Relaxed surfaces of RbY7Te20 (Cm)

Miller indices refer to the conventional cell with roughly a = 26.8 Å, b = 30.4 Å, c = 4.3 Å, beta = 90.1°. A slab's termination, or an adsorbate's site, needn't be the most stable one. Unless it was free, the lattice is the bulk crystal's, which may come from another functional.

A (100) slab (4 Rb, 80 Te and 28 Y atoms), relaxed in r2SCAN+rVV10 with the first 56 atoms held:
112
Lattice="8.574 0 0 0 30.4187 0 0 0 29.4244" pbc="T T F"
Y 3.26 10.857 11.946
Y 7.547 10.857 11.946
Y 3.22 15.209 11.907
Y 7.507 15.209 11.907
Y 3.26 19.562 11.946
Y 7.547 19.562 11.946
Y 3.328 6.583 12.254
Y 7.615 6.583 12.254
Y 3.328 23.836 12.254
Y 7.615 23.836 12.254
Y 3.316 2.085 12.51
Y 7.603 2.085 12.51
Y 3.316 28.334 12.51
Y 7.603 28.334 12.51
Te 1.109 13.021 12.849
Te 5.396 13.021 12.849
Te 1.109 17.397 12.849
Te 5.396 17.397 12.849
Te 1.136 8.712 13.027
Te 5.423 8.712 13.027
Te 1.136 21.707 13.027
Te 5.423 21.707 13.027
Te 1.131 4.317 13.205
Te 5.418 4.317 13.205
Te 1.131 26.102 13.205
Te 5.418 26.102 13.205
Te 1.146 0 13.417
Te 5.433 0 13.417
Te 3.262 15.209 15.112
Te 7.549 15.209 15.112
Te 3.265 10.864 15.182
Te 7.552 10.864 15.182
Te 3.265 19.555 15.182
Te 7.552 19.555 15.182
Te 3.257 6.486 15.427
Te 7.544 6.486 15.427
Te 3.257 23.933 15.427
Te 7.544 23.933 15.427
Te 3.255 2.174 15.643
Te 7.542 2.174 15.643
Te 3.255 28.245 15.643
Te 7.542 28.245 15.643
Y 1.122 13.054 16.029
Y 5.409 13.054 16.029
Y 1.122 17.365 16.029
Y 5.409 17.365 16.029
Y 1.117 8.688 16.197
Y 5.404 8.688 16.197
Y 1.117 21.731 16.197
Y 5.404 21.731 16.197
Y 1.106 4.351 16.493
Y 5.393 4.351 16.493
Y 1.106 26.068 16.493
Y 5.393 26.068 16.493
Y 1.109 0 16.623
Y 5.396 0 16.623
Rb 7.755 4.244 7.801
Rb 7.755 26.175 7.801
Te 3.329 13.028 9.446
Te 7.614 13.029 9.448
Te 0.98 15.209 9.4
Te 5.269 15.209 9.4
Te 3.329 17.391 9.446
Te 7.614 17.39 9.448
Te 3.025 8.417 9.532
Te 7.312 8.398 9.545
Te 1.112 10.6 9.497
Te 5.396 10.6 9.492
Te 1.112 19.819 9.497
Te 5.396 19.819 9.492
Te 3.025 22.002 9.532
Te 7.312 22.021 9.545
Te 2.982 0 9.782
Te 7.311 0 9.835
Te 5.594 6.103 9.932
Te 5.594 24.315 9.932
Te 1.353 6.085 9.951
Te 1.353 24.334 9.951
Te 1.371 2.288 10.089
Te 5.644 2.262 10.061
Te 1.371 28.131 10.089
Te 5.644 28.157 10.061
Te 3.262 13.071 18.528
Te 3.262 17.348 18.528
Te 1.085 10.896 18.586
Te 5.437 10.896 18.587
Te 7.549 13.076 18.574
Te 1.11 15.209 18.572
Te 5.415 15.209 18.573
Te 7.549 17.342 18.574
Te 1.085 19.523 18.586
Te 5.437 19.522 18.587
Te 3.26 8.679 18.671
Te 7.547 8.725 18.727
Te 3.26 21.739 18.671
Te 7.547 21.694 18.727
Te 1.107 6.55 18.872
Te 5.408 6.551 18.872
Te 1.107 23.869 18.872
Te 5.408 23.868 18.872
Te 3.256 4.364 18.986
Te 7.544 4.388 18.983
Te 7.544 26.031 18.983
Te 3.256 26.055 18.986
Te 3.255 0 19.102
Te 7.542 0 19.096
Te 1.116 2.192 19.058
Te 5.397 2.193 19.058
Te 1.116 28.226 19.058
Te 5.397 28.226 19.058
Rb 3.257 10.908 21.438
Rb 3.257 19.51 21.438

A (061) slab (8 Rb, 160 Te and 56 Y atoms), relaxed in r2SCAN+rVV10 with the first 83 atoms held:
224
Lattice="24.0258 0 0 8.8993 22.4246 0 0 0 28.7977" pbc="T T F"
Y 14.236 20.165 12.03
Te 17.875 9.055 12.066
Te 3.849 5.491 12.202
Y 19.133 18.372 12.189
Te 17.317 21.114 12.169
Te 22.582 12.883 12.299
Y 10.6 1.018 12.392
Te 6.371 7.233 12.411
Te 25.272 14.741 12.433
Te 21.175 20.793 12.42
Te 27.662 16.424 12.525
Te 13.556 1.935 12.667
Te 8.893 8.861 12.676
Y 24.24 21.696 12.656
Te 17.305 1.797 12.886
Te 11.334 10.616 12.946
Te 30.301 18.169 12.9
Te 8.914 19.942 12.929
Y 15.518 4.37 12.973
Te 11.35 21.527 13.035
Y 20.298 2.809 13.117
Te 18.439 5.521 13.141
Te 13.882 12.331 13.163
Y 20.505 8.08 13.35
Te 22.193 5.39 13.375
Te 16.502 13.925 13.365
Te 5.516 0.647 13.477
Y 25.161 6.482 13.597
Te 23.402 9.119 13.58
Te 19.104 15.452 13.617
Rb 6.766 3.932 13.811
Te 27.109 9.038 13.827
Y 25.28 11.707 13.811
Te 21.679 17.073 13.851
Te 12.443 5.628 14.019
Te 28.294 12.669 14.049
Y 6.086 10.059 14.055
Te 24.231 18.737 14.079
Y 6.244 15.156 14.243
Te 10.367 3.755 14.257
Te 8.071 12.523 14.292
Te 26.774 20.426 14.301
Y 11.093 13.473 14.544
Te 9.316 16.111 14.497
Te 29.28 22.178 14.527
Te 15.517 7.264 14.601
Y 11.321 18.57 14.736
Te 22.865 1.523 14.759
Te 13.141 15.894 14.763
Te 25.317 3.329 14.995
Rb 16.619 10.651 14.955
Y 16.226 16.769 14.996
Te 14.437 19.386 15.01
Te 22.296 12.632 15.182
Te 18.324 19.131 15.204
Te 3.673 5.199 15.256
Te 20.153 10.627 15.34
Y 16.514 21.738 15.304
Te 10.696 0.262 15.442
Te 6.127 7.064 15.476
Y 21.411 19.945 15.462
Te 24.86 14.456 15.572
Y 12.879 2.59 15.665
Te 8.649 8.805 15.685
Te 27.55 16.313 15.706
Te 23.453 22.366 15.693
Te 29.941 17.996 15.798
Y 17.619 0.844 15.929
Te 15.834 3.508 15.941
Te 11.171 10.434 15.95
Te 19.584 3.37 16.16
Y 17.796 5.943 16.247
Te 13.612 12.189 16.22
Te 8.553 19.741 16.174
Te 11.192 21.514 16.202
Te 4.729 0.675 16.309
Y 22.577 4.381 16.391
Te 20.717 7.094 16.415
Te 16.16 13.903 16.437
Te 24.471 6.963 16.649
Y 22.784 9.653 16.623
Te 18.78 15.497 16.639
Te 7.794 2.219 16.751
Te 28.825 13.096 7.849
Te 11.217 4.131 7.948
Rb 12.144 7.626 8.026
Te 18.264 8.655 8.051
Te 8.733 12.801 8.103
Te 24.327 19.018 8.064
Te 9.835 16.384 8.304
Te 26.941 20.81 8.272
Y 6.539 10.791 8.373
Te 20.437 0.186 8.465
Te 25.127 4.306 8.47
Te 13.678 16.202 8.534
Te 15.865 7.463 8.586
Y 6.879 15.247 8.562
Te 23.423 2.129 8.702
Te 6.169 7.754 8.708
Y 11.544 13.892 8.791
Te 14.941 19.909 8.818
Te 18.954 19.094 8.91
Te 3.901 6.023 9.012
Y 11.88 18.623 9.023
Te 20.279 11.179 9.149
Te 22.73 12.611 9.162
Y 16.551 17.173 9.233
Te 11.272 0.387 9.272
Te 25.678 14.864 9.323
Y 17.435 21.609 9.337
Te 27.83 16.542 9.409
Te 9.115 19.895 9.546
Te 9 9.165 9.591
Te 14.148 12.571 9.584
Te 30.774 18.274 9.595
Y 21.881 20.236 9.568
Te 14.973 0.244 9.661
Te 11.569 10.852 9.719
Y 13.26 2.79 9.836
Te 16.129 3.918 9.842
Te 16.708 14.207 9.78
Rb 4.315 2.457 9.922
Y 17.917 1.242 9.984
Te 19.932 3.766 10.122
Y 18.279 6.445 10.171
Te 11.942 21.516 10.221
Te 21.184 7.46 10.349
Te 10.253 4.055 10.513
Y 22.872 4.841 10.468
Te 24.818 7.435 10.636
Te 19.196 15.588 10.584
Te 21.841 17.232 10.569
Y 22.957 10.014 10.727
Te 8.142 2.179 10.768
Te 25.987 11.062 10.766
Y 3.736 8.477 10.913
Y 27.956 13.523 10.929
Te 24.369 18.711 10.859
Te 26.978 20.546 11.108
Te 5.777 11.008 11.168
Te 13.251 5.733 11.343
Y 8.878 11.904 11.31
Te 29.545 22.331 11.267
Rb 14.438 9.247 11.381
Te 7.068 14.517 11.359
Y 9.058 17.09 11.446
Te 23.156 1.704 11.556
Te 10.832 14.393 11.599
Y 14.025 15.133 11.637
Te 12.188 17.785 11.825
Te 1.432 3.595 12.012
Te 19.963 11.058 11.99
Te 15.993 17.618 12.059
Te 25.703 10.663 16.736
Te 21.335 16.894 16.809
Y 3.403 8.012 16.908
Te 5.338 10.677 16.986
Y 27.524 13.294 17.037
Te 6.588 14.174 17.154
Te 23.917 18.559 17.241
Rb 9.035 5.478 17.437
Te 14.784 7.198 17.36
Y 8.423 11.54 17.397
Te 10.301 14.131 17.441
Y 8.465 16.755 17.447
Te 26.543 20.233 17.516
Te 12.687 5.332 17.614
Te 11.611 17.653 17.612
Te 29.104 21.92 17.613
Te 22.75 1.345 17.843
Y 13.386 15.125 17.843
Y 13.651 20.176 17.875
Te 15.445 17.499 18.03
Te 25.212 3.296 18.12
Te 17.819 8.978 18.061
Y 18.513 18.35 18.112
Te 16.761 20.956 18.312
Y 10.015 0.685 18.369
Te 24.591 14.22 18.498
Te 20.643 20.584 18.488
Te 5.905 6.992 18.582
Te 22.463 12.289 18.634
Y 23.661 21.518 18.586
Te 3.365 5.079 18.736
Te 27.209 16.024 18.679
Te 12.96 1.859 18.775
Y 15.239 4.085 18.799
Rb 18.982 12.666 18.931
Te 16.84 1.467 18.961
Y 19.896 2.416 19.019
Te 29.846 17.858 19.088
Te 18.138 4.988 19.231
Te 8.263 19.43 19.184
Te 6.699 2.674 19.268
Y 20.107 7.297 19.302
Te 8.267 8.735 19.272
Te 13.474 12.139 19.26
Y 24.68 6.267 19.43
Te 10.745 10.499 19.439
Te 15.714 14.003 19.438
Te 21.942 4.912 19.538
Te 4.586 0.261 19.648
Y 25.073 11.142 19.561
Te 22.763 8.833 19.778
Y 5.527 9.998 19.812
Y 29.875 14.822 19.904
Te 21.177 16.418 19.917
Te 26.721 8.628 20.078
Te 23.482 18.522 20.088
Te 11.337 20.871 20.065
Te 27.752 12.48 20.238
Y 10.53 13.458 20.274
Te 25.962 20.22 20.287
Te 9.243 2.857 20.362
Y 10.814 17.899 20.384
Te 7.54 12.296 20.451
Te 18.509 16.571 20.543
Te 28.924 22.026 20.521
Te 22.256 1.287 20.734
Te 14.941 6.695 20.658
Rb 11.345 7.183 20.687
Te 17.074 8.449 20.685
Te 8.638 15.853 20.682
Te 12.587 15.59 20.95

A (130) slab (4 Rb, 80 Te and 28 Y atoms), relaxed in r2SCAN+rVV10 with the first 59 atoms held:
112
Lattice="4.287 0 0 0.2813 43.3302 0 0 0 34.8836" pbc="T T F"
Te 1.199 8.323 12.823
Te 3.453 26.923 12.828
Te 1.24 14.386 12.887
Y 3.26 1.572 13.042
Te 3.248 33.072 13.072
Te 3.543 37.817 13.368
Te 1.426 18.263 13.856
Y 1.203 11.384 14.013
Te 1.318 23.775 13.987
Te 1.324 29.696 14.087
Te 3.316 4.696 14.199
Te 3.547 41.874 14.185
Y 3.409 15.967 14.521
Te 3.339 9.057 14.885
Rb 3.524 20.974 14.886
Y 1.304 26.736 15.222
Te 1.109 1.486 15.386
Te 1.494 33.462 15.398
Te 1.412 38.741 15.381
Te 3.349 13.065 15.704
Y 3.515 31.167 15.809
Te 3.449 24.402 16.111
Te 0.987 5.5 16.218
Rb 3.618 36.039 16.545
Y 1.403 41.849 16.533
Te 1.199 9.86 16.921
Te 1.225 16.1 16.855
Te 3.444 28.23 17.014
Y 3.22 3.136 17.104
Te 1.4 19.786 17.444
Te 3.55 39.532 17.439
Y 1.2 13.033 18.041
Te 3.262 0.135 18.229
Te 1.298 24.962 18.184
Te 3.316 6.221 18.268
Te 1.319 31.072 18.265
Y 3.421 17.786 18.643
Te 3.346 10.683 18.939
Te 1.52 34.673 19.103
Y 1.293 27.981 19.387
Te 1.109 3.022 19.484
Te 3.154 21.021 19.453
Te 1.403 40.206 19.451
Te 3.351 14.781 19.666
Y 3.503 32.506 20.111
Te 3.439 25.62 20.255
Te 1.103 7.047 20.532
Y 1.122 0.033 20.57
Te 1.204 11.549 20.933
Te 1.23 17.809 20.908
Te 3.443 29.541 21.127
Te 3.129 35.826 21.093
Y 3.26 4.627 21.194
Te 1.197 21.833 21.445
Te 3.55 41.021 21.41
Y 1.211 14.833 21.998
Te 3.265 1.595 22.323
Te 1.293 26.326 22.317
Te 1.334 32.389 22.382
Te 1.282 1.481 7.841
Te 3.619 36.497 8
Te 1.016 7.822 8.383
Te 1.222 12.918 8.807
Te 3.874 30.839 8.913
Y 1.478 38.22 8.876
Te 2.309 23.366 9.008
Te 3.531 25.996 8.988
Y 3.65 43.308 9.393
Te 1.104 28.6 9.532
Te 1.389 16.721 9.596
Te 3.062 2.993 9.914
Te 3.596 40.28 10.021
Y 1.241 10.249 10.199
Te 3.434 7.777 10.529
Y 3.391 14.42 10.502
Te 1.238 32.292 10.986
Y 1.355 25.323 11.218
Te 3.513 22.956 11.49
Te 1.51 36.844 11.523
Te 1.445 43.177 11.549
Te 3.083 17.705 11.572
Te 3.371 11.614 11.816
Y 3.416 30.006 11.808
Te 1.05 3.837 11.898
Y 1.408 40.182 12.534
Y 3.332 19.539 22.441
Te 3.111 7.673 22.529
Te 3.372 12.482 22.947
Te 1.106 4.361 23.391
Te 3.31 22.775 23.416
Y 1.423 29.335 23.439
Te 3.321 16.516 23.533
Te 1.536 41.749 23.61
Te 1.324 36.331 23.721
Y 3.358 34.129 23.928
Te 3.547 27.207 24.603
Y 1.032 1.594 24.739
Te 1.146 13.403 25.007
Te 1.031 19.414 24.964
Rb 3.545 38.984 24.972
Y 3.255 5.7 25.072
Te 3.709 31.048 25.071
Te 1.124 7.796 25.558
Te 3.253 42.629 25.708
Y 1.162 16.363 25.784
Y 3.043 21.451 26.014
Te 1.107 34.785 26.131
Rb 3.276 10.604 26.15
Te 2.382 29.027 26.445
Te 3.215 3.038 26.465
Te 0.862 23.398 26.465
Te 3.305 15.37 27.555

A (061) slab (8 Rb, 160 Te and 56 Y atoms), relaxed in r2SCAN+rVV10 with the first 111 atoms held:
224
Lattice="24.0258 0 0 8.8993 22.4246 0 0 0 31.3146" pbc="T T F"
Te 8.585 12.749 12.509
Y 6.765 15.425 12.483
Te 27.208 20.803 12.505
Te 20.761 0.184 12.741
Rb 12.063 7.506 12.701
Y 11.67 13.624 12.742
Te 9.881 16.241 12.756
Te 17.74 9.487 12.928
Te 23.142 2.054 13.002
Te 13.768 15.986 12.95
Te 15.597 7.482 13.086
Y 11.958 18.593 13.05
Te 1.571 3.919 13.222
Y 16.855 16.8 13.209
Te 15.039 19.541 13.188
Te 20.304 11.311 13.318
Te 4.093 5.66 13.431
Te 18.896 19.22 13.439
Y 17.222 21.87 13.411
Te 22.994 13.168 13.452
Te 25.384 14.851 13.544
Te 11.277 0.363 13.687
Te 6.615 7.289 13.696
Y 21.962 20.124 13.676
Te 15.027 0.225 13.906
Te 28.023 16.596 13.92
Te 30.662 18.369 13.948
Y 13.24 2.798 13.993
Te 9.056 9.044 13.966
Y 18.02 1.236 14.137
Te 9.072 19.954 14.055
Te 16.161 3.949 14.161
Te 11.604 10.758 14.183
Te 19.915 3.818 14.395
Y 18.227 6.508 14.37
Te 14.224 12.352 14.385
Te 12.137 21.499 14.497
Y 22.883 4.91 14.617
Te 21.124 7.546 14.599
Te 16.826 13.88 14.637
Rb 4.487 2.36 14.831
Te 24.831 7.465 14.847
Y 23.002 10.135 14.83
Te 19.401 15.501 14.871
Te 10.165 4.056 15.039
Y 3.807 8.486 15.075
Te 26.015 11.097 15.069
Te 21.953 17.164 15.099
Te 8.089 2.182 15.276
Te 5.793 10.95 15.312
Y 27.992 13.583 15.262
Te 24.496 18.854 15.32
Te 7.038 14.538 15.517
Te 27.002 20.606 15.546
Te 13.238 5.692 15.621
Y 8.815 11.9 15.564
Te 10.863 14.322 15.782
Y 9.043 16.997 15.756
Te 29.486 22.375 15.778
Te 23.039 1.756 16.014
Rb 14.341 9.078 15.974
Y 13.948 15.197 16.016
Te 12.159 17.813 16.029
Te 20.018 11.06 16.201
Te 16.046 17.558 16.224
Te 25.42 3.627 16.276
Y 14.236 20.165 16.324
Te 17.875 9.055 16.359
Te 3.849 5.491 16.495
Y 19.133 18.372 16.482
Te 17.317 21.114 16.462
Te 22.582 12.883 16.592
Y 10.6 1.018 16.685
Te 6.371 7.233 16.704
Te 25.272 14.741 16.726
Te 21.175 20.793 16.713
Te 27.662 16.424 16.818
Y 24.24 21.696 16.949
Te 13.556 1.935 16.961
Te 8.893 8.861 16.969
Te 17.305 1.797 17.179
Te 11.334 10.616 17.24
Te 30.301 18.169 17.193
Te 8.914 19.942 17.222
Y 15.518 4.37 17.266
Te 11.35 21.527 17.328
Y 20.298 2.809 17.41
Te 18.439 5.521 17.434
Te 13.882 12.331 17.456
Y 20.505 8.08 17.643
Te 22.193 5.39 17.668
Te 16.502 13.925 17.658
Te 5.516 0.647 17.77
Y 25.161 6.482 17.89
Te 23.402 9.119 17.873
Te 19.104 15.452 17.91
Rb 6.766 3.932 18.104
Te 27.109 9.038 18.12
Y 25.28 11.707 18.104
Te 21.679 17.073 18.144
Te 12.443 5.628 18.312
Y 6.086 10.059 18.348
Te 28.294 12.669 18.342
Te 24.231 18.737 18.372
Te 10.367 3.755 18.55
Y 6.244 15.156 18.536
Te 8.071 12.523 18.585
Te 26.774 20.426 18.594
Y 11.093 13.473 18.837
Te 9.316 16.111 18.79
Te 29.28 22.178 18.82
Te 14.605 21.126 7.454
Te 7.453 18.385 7.95
Rb 8.795 21.68 8.02
Te 26.372 11.564 8.929
Te 8.967 2.558 8.983
Rb 9.925 6.013 8.956
Te 26.823 21.433 9.027
Te 6.345 11.221 9.094
Te 21.709 17.17 9.075
Te 12.497 20.538 9.092
Te 16 7.251 9.215
Te 24.941 19.452 9.24
Te 12.286 17.593 9.253
Te 22.881 2.602 9.409
Y 4.148 9.254 9.387
Te 7.44 14.689 9.429
Y 28.527 13.664 9.639
Te 11.475 14.54 9.588
Te 13.607 6.008 9.67
Te 3.778 6.209 9.708
Y 9.224 12.214 9.733
Te 20.953 0.552 9.75
Y 9.373 17.032 9.887
Te 16.606 17.57 10.043
Te 25.615 4.363 10.055
Te 18.311 9.634 10.227
Y 14.443 15.388 10.202
Y 15.339 20.339 10.228
Te 18.062 21.316 10.335
Te 6.694 7.61 10.519
Te 9.249 9.209 10.464
Te 30.628 18.413 10.6
Y 19.588 18.659 10.608
Te 25.617 14.703 10.688
Te 28.323 16.665 10.671
Te 21.673 21.081 10.668
Te 11.857 10.97 10.829
Y 11.051 1.252 10.855
Te 13.889 2.415 10.852
Te 14.514 12.46 10.911
Y 24.602 22.143 10.991
Te 17.663 2.243 11.162
Y 15.996 4.928 11.232
Te 9.798 19.939 11.233
Rb 2.266 0.893 11.263
Te 18.911 5.871 11.372
Y 20.621 3.265 11.473
Te 17.009 13.95 11.539
Te 8.053 2.535 11.567
Te 22.526 5.854 11.64
Te 23.621 9.535 11.696
Te 5.952 0.681 11.836
Y 20.687 8.39 11.798
Te 19.607 15.589 11.831
Te 22.159 17.184 11.818
Y 25.441 6.899 11.909
Y 25.647 11.928 12.029
Te 24.805 19.024 12.115
Te 27.502 9.42 12.199
Y 6.622 10.277 12.29
Te 10.993 4.146 12.352
Te 28.832 12.881 12.417
Te 15.356 7.154 18.89
Y 11.425 18.603 18.879
Te 13.137 15.894 19.017
Y 16.242 16.753 19.142
Te 22.887 1.717 19.155
Te 14.489 19.302 19.302
Y 16.576 21.521 19.336
Te 20.101 10.752 19.497
Te 22.323 12.652 19.504
Te 18.364 19.064 19.462
Te 3.606 5.346 19.591
Rb 16.513 10.529 19.603
Y 21.389 20.02 19.607
Y 12.865 2.446 19.731
Te 10.569 0.297 19.834
Te 25.059 3.489 19.782
Te 24.962 14.44 19.758
Te 23.412 22.346 19.965
Y 17.558 0.948 20.102
Te 8.453 8.804 20.064
Te 27.515 16.265 20.126
Te 29.964 17.874 20.116
Y 17.734 5.777 20.225
Te 5.936 7.049 20.225
Te 15.661 3.523 20.434
Te 11.083 10.462 20.411
Te 5.125 0.631 20.481
Te 19.592 3.391 20.531
Y 22.362 4.717 20.455
Te 13.389 12.251 20.452
Te 8.88 19.758 20.526
Te 11.341 21.312 20.5
Y 22.697 9.619 20.649
Te 20.424 7.293 20.789
Te 16.155 14.132 20.829
Y 27.293 8.351 20.919
Te 18.516 15.492 20.966
Te 24.394 7.082 21.08
Y 27.58 13.2 21.076
Te 21.455 17.264 21.081
Te 25.444 10.888 21.306
Te 23.863 18.729 21.297
Y 8.293 11.766 21.366
Te 5.291 10.621 21.522
Y 8.45 16.267 21.649
Te 6.337 14.171 21.691
Te 28.888 22.064 21.748
Te 10.297 13.936 21.982
Te 26.373 21.056 22.058
Te 9.421 18.809 23.175
Te 30.988 17.823 23.765

A (100) slab (2 Rb, 40 Te and 14 Y atoms), relaxed in r2SCAN+rVV10 with the first 14 atoms held:
56
Lattice="4.287 0 0 0 30.4187 0 0 0 27.0578" pbc="T T F"
Y 3.26 10.857 11.946
Y 3.22 15.209 11.907
Y 3.26 19.562 11.946
Y 3.328 6.583 12.254
Y 3.328 23.836 12.254
Y 3.316 2.085 12.51
Y 3.316 28.334 12.51
Te 1.109 13.021 12.849
Te 1.109 17.397 12.849
Te 1.136 8.712 13.027
Te 1.136 21.707 13.027
Te 1.131 4.317 13.205
Te 1.131 26.102 13.205
Te 1.146 0 13.417
Rb 3.435 4.224 7.953
Rb 3.435 26.194 7.953
Te 3.301 13.027 9.429
Te 0.99 15.209 9.383
Te 3.301 17.392 9.429
Te 3.095 8.503 9.526
Te 1.101 10.638 9.453
Te 1.101 19.78 9.453
Te 3.095 21.916 9.526
Te 2.916 0 9.734
Te 1.29 6.119 9.931
Te 1.29 24.3 9.931
Te 1.334 2.35 10.097
Te 1.334 28.069 10.097
Te 3.259 15.209 15.11
Te 3.263 10.876 15.185
Te 3.263 19.542 15.185
Te 3.261 6.524 15.41
Te 3.261 23.895 15.41
Te 3.261 2.179 15.625
Te 3.261 28.24 15.625
Y 1.118 13.052 16.064
Y 1.118 17.367 16.064
Y 1.118 8.738 16.235
Y 1.118 21.681 16.235
Y 1.113 4.382 16.459
Y 1.113 26.037 16.459
Y 1.117 0 16.618
Te 1.118 10.925 18.639
Te 3.261 13.068 18.566
Te 1.119 15.209 18.559
Te 3.261 17.351 18.566
Te 1.118 19.494 18.639
Te 3.262 8.766 18.725
Te 3.262 21.653 18.725
Te 1.116 6.599 18.832
Te 1.116 23.82 18.832
Te 3.261 4.412 18.939
Te 3.261 26.007 18.939
Te 1.119 2.215 19.017
Te 1.119 28.204 19.017
Te 3.26 0 19.076

A (010) slab (2 Rb, 40 Te and 14 Y atoms), relaxed in r2SCAN+rVV10 with the first 40 atoms held:
56
Lattice="4.287 0 0 0.1875 27.0488 0 0 0 33.9936" pbc="T T F"
Te 1.103 11.51 12.415
Y 3.26 9.012 12.644
Te 3.346 15.473 12.63
Y 1.2 17.989 12.646
Te 1.131 2.422 12.671
Te 3.265 5.776 12.651
Te 1.225 21.277 12.68
Rb 3.524 26.532 12.813
Te 1.426 24.355 14.729
Y 1.122 4.928 14.841
Te 1.109 8.109 14.809
Te 3.316 11.531 14.824
Te 1.199 15.411 14.808
Te 3.349 18.839 14.823
Te 3.269 2.44 14.876
Y 3.409 21.972 14.912
Te 1.122 2.365 16.997
Te 3.262 5.846 16.997
Y 3.22 9.051 16.997
Te 0.987 11.576 16.997
Te 3.339 15.374 16.997
Y 1.203 17.859 16.997
Te 1.24 21.065 16.997
Te 3.035 24.737 16.997
Te 3.269 2.44 19.117
Y 3.409 21.972 19.081
Y 1.122 4.928 19.153
Te 1.109 8.109 19.185
Te 3.316 11.531 19.17
Te 1.199 15.411 19.185
Te 3.349 18.839 19.171
Te 1.426 24.355 19.265
Rb 3.524 26.532 21.181
Te 1.131 2.422 21.322
Te 3.265 5.776 21.342
Y 3.26 9.012 21.35
Y 1.2 17.989 21.348
Te 1.225 21.277 21.314
Te 3.346 15.473 21.364
Te 1.103 11.51 21.579
Te 1.322 10.657 7.798
Te 3.239 5.618 8.26
Y 3.364 8.568 8.688
Te 2.944 11.357 10.138
Te 3.148 2.433 10.373
Y 1.074 4.869 10.411
Te 1.188 15.923 10.502
Te 1.153 7.937 10.709
Te 1.153 7.937 23.284
Te 1.188 15.923 23.492
Te 3.148 2.433 23.621
Y 1.074 4.869 23.582
Te 2.944 11.357 23.855
Y 3.364 8.568 25.305
Te 3.239 5.618 25.734
Te 1.322 10.657 26.195
